Relaxed surfaces of Ca6Li2Tl (P-62m)

Miller indices refer to the conventional cell with roughly a = 9.0 Å, c = 4.3 Å. A slab's termination, or an adsorbate's site, needn't be the most stable one. Unless it was free, the lattice is the bulk crystal's, which may come from another functional.

A (11-20) slab (12 Ca, 4 Li and 2 Tl atoms), relaxed in RPBE with the first 10 atoms held:
18
Lattice="4.4492 0 0 0 16.1944 0 0 0 23.276" pbc="T T F"
Ca 0 0 6.32
Ca 2.225 3.342 7.017
Ca 2.225 12.853 7.017
Ca 2.225 8.097 7.762
Tl 2.225 0 8.647
Li 0 5.398 8.647
Li 0 10.796 8.647
Ca 0 2.068 9.841
Ca 0 14.127 9.841
Ca 0 8.097 10.935
Ca 2.225 4.904 11.381
Ca 2.225 11.291 11.381
Ca 2.225 0 12.259
Li 0 2.711 13.259
Tl 2.225 8.097 13.339
Li 0 13.483 13.259
Ca 0 6.052 14.444
Ca 0 10.142 14.444

A (11-20) slab (12 Ca, 4 Li and 2 Tl atoms), relaxed in RPBE with the first 11 atoms held:
18
Lattice="4.4492 0 0 0 16.1944 0 0 0 23.276" pbc="T T F"
Ca 0 6.064 6.276
Ca 0 10.131 6.276
Tl 2.225 8.097 7.422
Li 0 2.713 7.473
Li 0 13.482 7.473
Ca 2.225 0 8.431
Ca 2.225 4.895 9.303
Ca 2.225 11.3 9.303
Ca 0 8.097 9.841
Ca 0 2.068 10.935
Ca 0 14.127 10.935
Li 0 5.467 12.077
Li 0 10.727 12.077
Tl 2.225 0 12.248
Ca 2.225 8.097 13.02
Ca 2.225 3.378 13.732
Ca 2.225 12.816 13.732
Ca 0 0 14.54

A (11-20) slab with N added as an adsorbate (24 Ca, 8 Li, 1 N and 4 Tl atoms), relaxed in RPBE with the first 22 atoms held:
37
Lattice="8.8983 0 0 0 16.1944 0 0 0 23.276" pbc="T T F"
Ca 0 6.064 6.276
Ca 4.449 6.064 6.276
Ca 0 10.131 6.276
Ca 4.449 10.131 6.276
Tl 2.225 8.097 7.422
Tl 6.674 8.097 7.422
Li 0 2.713 7.473
Li 4.449 2.713 7.473
Li 0 13.482 7.473
Li 4.449 13.482 7.473
Ca 2.225 0 8.431
Ca 6.674 0 8.431
Ca 2.225 4.895 9.303
Ca 6.674 4.895 9.303
Ca 2.225 11.3 9.303
Ca 6.674 11.3 9.303
Ca 0 8.097 9.841
Ca 4.449 8.097 9.841
Ca 0 2.068 10.935
Ca 4.449 2.068 10.935
Ca 0 14.127 10.935
Ca 4.449 14.127 10.935
Li 4.449 5.475 12.064
Li 0 5.987 12.116
N 0 8.097 12.142
Li 0 10.208 12.116
Li 4.449 10.719 12.064
Tl 2.223 0 12.181
Tl 6.675 0 12.181
Ca 2.066 8.097 12.95
Ca 6.832 8.097 12.95
Ca 2.199 3.409 13.656
Ca 6.699 3.409 13.656
Ca 2.199 12.785 13.656
Ca 6.699 12.785 13.656
Ca 0 0 14.434
Ca 4.449 0 14.428

A (11-20) slab with N added as an adsorbate (24 Ca, 8 Li, 1 N and 4 Tl atoms), relaxed in RPBE with the first 20 atoms held:
37
Lattice="8.8983 0 0 0 16.1944 0 0 0 23.276" pbc="T T F"
Ca 0 0 6.32
Ca 4.449 0 6.32
Ca 2.225 3.342 7.017
Ca 6.674 3.342 7.017
Ca 2.225 12.853 7.017
Ca 6.674 12.853 7.017
Ca 2.225 8.097 7.762
Ca 6.674 8.097 7.762
Tl 2.225 0 8.647
Tl 6.674 0 8.647
Li 0 5.398 8.647
Li 4.449 5.398 8.647
Li 0 10.796 8.647
Li 4.449 10.796 8.647
Ca 0 2.068 9.841
Ca 4.449 2.068 9.841
Ca 0 14.127 9.841
Ca 4.449 14.127 9.841
Ca 0 8.097 10.935
Ca 4.449 8.097 10.935
Ca 6.674 5.006 11.17
Ca 2.224 11.19 11.318
Ca 6.674 11.351 11.37
Ca 2.225 4.815 11.506
Ca 2.225 0.297 12.274
Ca 6.673 15.821 12.35
Li 5.019 2.769 13.232
Li 8.328 2.769 13.232
Tl 2.224 7.736 13.257
Tl 6.673 8.604 13.345
Li 0.92 13.219 13.276
Li 3.529 13.218 13.275
N 2.224 11.716 13.581
Ca 0.511 10.352 14.269
Ca 3.936 10.352 14.27
Ca 4.724 6.19 14.381
Ca 8.626 6.192 14.379

A (11-20) slab with N added as an adsorbate (24 Ca, 8 Li, 1 N and 4 Tl atoms), relaxed in RPBE with the first 22 atoms held:
37
Lattice="8.8983 0 0 0 16.1944 0 0 0 23.276" pbc="T T F"
Ca 0 6.064 6.276
Ca 4.449 6.064 6.276
Ca 0 10.131 6.276
Ca 4.449 10.131 6.276
Tl 2.225 8.097 7.422
Tl 6.674 8.097 7.422
Li 0 2.713 7.473
Li 4.449 2.713 7.473
Li 0 13.482 7.473
Li 4.449 13.482 7.473
Ca 2.225 0 8.431
Ca 6.674 0 8.431
Ca 2.225 4.895 9.303
Ca 6.674 4.895 9.303
Ca 2.225 11.3 9.303
Ca 6.674 11.3 9.303
Ca 0 8.097 9.841
Ca 4.449 8.097 9.841
Ca 0 2.068 10.935
Ca 4.449 2.068 10.935
Ca 0 14.127 10.935
Ca 4.449 14.127 10.935
Li 4.449 5.54 12.006
Li 0 5.048 12.143
Li 4.449 10.717 12.094
Li 0 10.75 12.089
Tl 2.253 16.088 12.164
Tl 6.646 16.088 12.164
Ca 2.202 8.088 12.972
Ca 6.697 8.088 12.972
N 0 3.086 13.128
Ca 2.155 3.572 13.579
Ca 6.743 3.572 13.579
Ca 2.229 12.903 13.678
Ca 6.669 12.903 13.678
Ca 0 0.979 14.154
Ca 4.449 0.182 14.4

A (11-20) slab (24 Ca, 8 Li and 4 Tl atoms), relaxed in RPBE with the first 22 atoms held:
36
Lattice="8.8983 0 0 0 16.1944 0 0 0 23.276" pbc="T T F"
Ca 0 6.064 6.276
Ca 4.449 6.064 6.276
Ca 0 10.131 6.276
Ca 4.449 10.131 6.276
Tl 2.225 8.097 7.422
Tl 6.674 8.097 7.422
Li 0 2.713 7.473
Li 4.449 2.713 7.473
Li 0 13.482 7.473
Li 4.449 13.482 7.473
Ca 2.225 0 8.431
Ca 6.674 0 8.431
Ca 2.225 4.895 9.303
Ca 6.674 4.895 9.303
Ca 2.225 11.3 9.303
Ca 6.674 11.3 9.303
Ca 0 8.097 9.841
Ca 4.449 8.097 9.841
Ca 0 2.068 10.935
Ca 4.449 2.068 10.935
Ca 0 14.127 10.935
Ca 4.449 14.127 10.935
Li 0 5.476 12.076
Li 4.449 5.47 12.07
Li 0 10.718 12.076
Li 4.449 10.725 12.07
Tl 2.226 0 12.16
Tl 6.672 0 12.16
Ca 2.227 8.097 13
Ca 6.671 8.097 13
Ca 2.226 3.39 13.72
Ca 6.672 3.39 13.72
Ca 2.226 12.805 13.72
Ca 6.672 12.805 13.72
Ca 0 0 14.414
Ca 4.449 0 14.422
